Relaxed surfaces of NdCd12 (I4/mmm)

Miller indices refer to the conventional cell with roughly a = 10.0 Å, c = 6.0 Å. A slab's termination, or an adsorbate's site, needn't be the most stable one. Unless it was free, the lattice is the bulk crystal's, which may come from another functional.

A (101) slab (36 Cd and 3 Nd atoms), relaxed in r2SCAN with the first 15 atoms held:
39
Lattice="7.5913 0 0 1.1446 7.5046 0 0 0 30.3804" pbc="T T F"
Cd 6.218 5.342 12.492
Cd 2.274 1.953 12.824
Cd 5.074 0.615 13.57
Cd 7.019 2.769 13.57
Cd 1.373 4.923 13.57
Cd 3.796 6.521 13.57
Cd 4.173 3.585 14.316
Cd 0.229 0.196 14.649
Cd 3.028 0.68 16.103
Cd 5.874 1.786 16.103
Cd 1.129 2.891 16.103
Cd 2.651 5.538 16.103
Nd 6.447 5.538 16.103
Cd 3.929 3.375 17.556
Cd 8.721 7.491 17.889
Cd 4.334 3.723 8.248
Cd 5.005 0.816 8.507
Cd 7.097 2.638 8.497
Cd 1.562 4.825 8.507
Cd 3.678 6.618 8.497
Cd 2.232 1.917 9.17
Cd 6.456 5.546 9.174
Cd 3.683 0.014 11.029
Cd 0.569 3.639 11.029
Nd 8.713 7.485 10.999
Cd 5.226 2.566 11.169
Cd 3.325 4.779 11.169
Cd 4.795 0.811 18.718
Cd 6.757 2.983 18.651
Cd 1.524 4.618 18.718
Cd 3.967 6.23 18.651
Cd 1.969 1.692 19.049
Cd 6.649 5.712 19.825
Nd 4.161 3.575 20.884
Cd 6.484 1.084 21.23
Cd 2.049 6.247 21.23
Cd 7.903 3.806 21.521
Cd 4.954 7.239 21.521
Cd 1.7 1.46 22.03

A (101) slab (36 Cd and 3 Nd atoms), relaxed in r2SCAN with the first 13 atoms held:
39
Lattice="7.5913 0 0 1.1446 7.5046 0 0 0 29.2596" pbc="T T F"
Nd 0 0 12.824
Cd 3.796 0 12.824
Cd 5.318 2.647 12.824
Cd 0.572 3.752 12.824
Cd 3.418 4.858 12.824
Cd 6.218 5.342 14.278
Cd 2.274 1.953 14.611
Cd 5.074 0.615 15.357
Cd 7.019 2.769 15.357
Cd 1.373 4.923 15.357
Cd 3.796 6.521 15.357
Cd 4.173 3.585 16.103
Cd 0.229 0.196 16.435
Cd 5.841 2.085 7.54
Cd 2.942 5.459 7.54
Cd 7.588 4.478 7.777
Cd 5.57 6.827 7.777
Nd 2.284 1.962 8.064
Cd 8.512 7.312 8.709
Cd 4.549 3.908 9.522
Cd 5.003 0.95 10.315
Cd 7.396 2.497 10.264
Cd 1.693 4.803 10.315
Cd 3.584 6.935 10.264
Cd 6.47 5.558 10.944
Cd 2.573 2.21 11.411
Nd 6.482 5.569 17.687
Cd 3.146 0.736 17.775
Cd 1.201 2.999 17.775
Cd 5.903 1.946 17.955
Cd 2.814 5.543 17.955
Cd 8.648 7.429 19.647
Cd 4.285 3.681 19.81
Cd 4.794 0.805 20.509
Cd 2.089 1.794 20.538
Cd 1.518 4.618 20.509
Cd 6.96 2.702 20.719
Cd 3.72 6.473 20.719
Cd 6.438 5.531 20.984

A (112) slab (96 Cd and 8 Nd atoms), relaxed in r2SCAN with the first 38 atoms held:
104
Lattice="13.9914 0 0 0 15.1827 0 0 0 26.3855" pbc="T T F"
Cd 3.498 0.572 11.256
Cd 10.494 0.572 11.256
Cd 3.498 8.164 11.256
Cd 10.494 8.164 11.256
Cd 4.528 3.418 11.656
Cd 9.463 3.418 11.656
Cd 4.528 11.01 11.656
Cd 9.463 11.01 11.656
Cd 1.49 2.518 12.036
Cd 12.501 2.518 12.036
Cd 1.49 10.109 12.036
Cd 12.501 10.109 12.036
Nd 6.996 1.145 12.614
Cd 0 4.94 12.614
Cd 6.996 4.94 12.614
Nd 6.996 8.736 12.614
Cd 0 12.532 12.614
Cd 6.996 12.532 12.614
Cd 1.49 7.363 13.193
Cd 12.501 7.363 13.193
Cd 1.49 14.954 13.193
Cd 12.501 14.954 13.193
Cd 4.528 6.462 13.572
Cd 9.463 6.462 13.572
Cd 4.528 14.053 13.572
Cd 9.463 14.053 13.572
Cd 3.498 1.717 13.972
Cd 10.494 1.717 13.972
Cd 3.498 9.308 13.972
Cd 10.494 9.308 13.972
Cd 2.467 4.563 14.373
Cd 11.524 4.563 14.373
Cd 2.467 12.154 14.373
Cd 11.524 12.154 14.373
Cd 5.506 3.662 14.752
Cd 8.486 3.662 14.752
Cd 5.506 11.254 14.752
Cd 8.486 11.254 14.752
Cd 12.287 5.741 8.266
Cd 12.287 13.332 8.266
Cd 11.315 0.909 8.433
Cd 1.289 5.061 8.417
Cd 11.315 8.5 8.433
Cd 1.289 12.652 8.417
Cd 3.216 7.178 8.493
Cd 3.216 14.769 8.493
Cd 10.175 3.681 8.659
Cd 4.267 4.414 8.695
Cd 10.175 11.272 8.659
Cd 4.267 12.006 8.695
Cd 2.253 2.304 8.92
Cd 2.253 9.895 8.92
Cd 13.299 3.049 9.148
Cd 13.299 10.64 9.148
Cd 5.351 1.644 9.152
Cd 5.351 9.235 9.152
Cd 8.384 1.326 9.33
Cd 8.384 8.917 9.33
Cd 7.047 3.847 9.76
Cd 7.047 11.438 9.76
Cd 5.801 6.52 10.064
Cd 5.801 14.111 10.064
Nd 0.088 0.016 10.177
Nd 0.088 7.607 10.177
Cd 8.716 6.135 10.28
Cd 8.716 13.726 10.28
Cd 11.537 5.356 11.129
Cd 11.537 12.948 11.129
Cd 2.512 5.371 11.193
Cd 2.512 12.962 11.193
Nd 0.022 2.287 15.128
Nd 0.022 9.878 15.128
Cd 6.999 6.27 15.161
Cd 6.999 13.861 15.161
Cd 13.948 6.03 15.329
Cd 13.948 13.621 15.329
Cd 2.521 7.535 16.193
Cd 2.521 15.127 16.193
Cd 11.476 0.047 16.255
Cd 5.449 0.899 16.274
Cd 8.549 0.934 16.304
Cd 11.476 7.639 16.255
Cd 5.449 8.491 16.274
Cd 8.549 8.526 16.304
Cd 3.355 2.795 16.862
Cd 10.664 2.879 16.861
Cd 3.355 10.387 16.862
Cd 10.664 10.471 16.861
Cd 4.461 5.55 17.09
Cd 9.463 5.604 17.06
Cd 4.461 13.141 17.09
Cd 9.463 13.195 17.06
Cd 1.514 4.87 17.493
Cd 1.514 12.461 17.493
Nd 6.977 3.481 17.638
Nd 6.977 11.072 17.638
Cd 12.319 5.142 17.665
Cd 12.319 12.733 17.665
Cd 0.08 7.512 17.876
Cd 0.08 15.104 17.876
Cd 6.96 6.709 18.197
Cd 6.96 14.3 18.197
Cd 13.577 2.647 18.266
Cd 13.577 10.238 18.266

A (001) slab (48 Cd and 4 Nd atoms), relaxed in r2SCAN with the first 22 atoms held:
52
Lattice="9.8934 0 0 0 9.8934 0 0 0 27.3107" pbc="T T F"
Cd 2.107 0 12.182
Cd 7.786 0 12.182
Cd 4.947 1.457 12.182
Cd 0 2.107 12.182
Cd 1.457 4.947 12.182
Nd 4.947 4.947 12.182
Cd 8.436 4.947 12.182
Cd 0 7.786 12.182
Cd 4.947 8.436 12.182
Cd 2.473 2.473 13.655
Cd 7.42 2.473 13.655
Cd 2.473 7.42 13.655
Cd 7.42 7.42 13.655
Nd 0 0 15.129
Cd 3.489 0 15.129
Cd 6.404 0 15.129
Cd 4.947 2.84 15.129
Cd 0 3.489 15.129
Cd 2.84 4.947 15.129
Cd 7.054 4.947 15.129
Cd 0 6.404 15.129
Cd 4.947 7.054 15.129
Cd 7.908 2.133 7.901
Cd 7.908 7.761 7.901
Cd 7.058 4.947 8.764
Cd 4.986 2.787 9.128
Cd 4.986 7.107 9.128
Cd 6.483 0 9.223
Cd 0.12 3.516 9.235
Cd 0.12 6.378 9.235
Cd 3.664 0 9.441
Cd 2.888 4.947 9.359
Nd 9.868 0 9.54
Cd 2.464 2.395 10.506
Cd 2.464 7.498 10.506
Cd 7.327 2.647 10.776
Cd 7.327 7.246 10.776
Cd 2.38 2.3 16.535
Cd 2.38 7.594 16.535
Cd 7.411 2.552 16.804
Cd 7.411 7.342 16.804
Nd 4.921 4.947 17.77
Cd 8.611 4.947 17.87
Cd 7.835 0 17.951
Cd 5.066 1.431 18.075
Cd 1.537 4.947 18.088
Cd 5.066 8.462 18.075
Cd 0.039 2.16 18.182
Cd 0.039 7.733 18.182
Cd 2.111 0 18.546
Cd 2.961 2.814 19.41
Cd 2.961 7.079 19.41

A (321) slab (60 Cd and 5 Nd atoms), relaxed in r2SCAN with the first 20 atoms held:
65
Lattice="7.5913 0 0 1.8685 15.2777 0 0 0 27.4474" pbc="T T F"
Cd 7.576 6.811 11.713
Cd 2.651 2.415 12.224
Cd 3.585 10.054 12.224
Cd 7.186 13.296 12.735
Cd 2.785 7.413 13.122
Cd 5.074 1.218 13.284
Cd 8.331 9.938 13.324
Cd 1.507 4.83 13.468
Nd 5.302 4.83 13.468
Cd 2.441 12.469 13.468
Cd 4.142 15 13.613
Cd 5.531 8.441 13.652
Cd 7.82 2.247 13.814
Cd 5.287 11.641 14.201
Cd 7.953 7.245 14.712
Cd 8.888 14.883 14.712
Cd 3.028 2.848 15.223
Cd 8.087 12.242 15.61
Cd 2.785 6.048 15.772
Cd 6.041 14.767 15.811
Cd 3.401 1.432 8.046
Cd 3.494 7.192 8.21
Cd 8 10.322 8.191
Cd 1.799 12.915 8.202
Cd 2.985 4.175 8.258
Cd 6.326 8.048 8.369
Cd 4.337 14.03 8.413
Cd 5.858 0.126 8.538
Cd 0.739 2.007 8.812
Nd 4.115 10.541 8.776
Cd 0.831 6.017 8.873
Cd 5.681 5.228 9.355
Cd 6.709 12.71 9.407
Cd 1.781 8.6 10.215
Cd 5.17 2.585 10.467
Cd 1.497 11.634 10.843
Cd 3.749 0.034 10.899
Cd 4.785 7.64 10.934
Cd 3.06 5.195 11.013
Cd 7.739 3.722 11.088
Cd 6.451 10.138 11.1
Nd 1.91 15.159 11.168
Cd 4.423 12.727 11.312
Nd 3.061 9.67 15.675
Cd 7.579 4.474 15.99
Cd 6.801 9.691 16.005
Cd 5.9 1.986 16.056
Cd 5.463 7.045 16.194
Cd 3.426 13.086 16.223
Cd 1.347 0.898 16.472
Cd 4.742 4.385 17.26
Cd 1.24 7.831 17.843
Cd 5.623 11.643 17.931
Nd 8.332 14.512 18.161
Cd 1.963 4.105 18.322
Cd 4.027 1.753 18.412
Cd 8.375 10.863 18.362
Cd 4.985 14.343 18.647
Cd 7.01 5.761 18.75
Cd 6.774 2.786 18.83
Cd 3.819 6.709 18.759
Cd 6.181 8.638 18.812
Cd 3.47 9.563 18.992
Cd 2.98 12.422 19.187
Cd 1.359 1.194 19.413
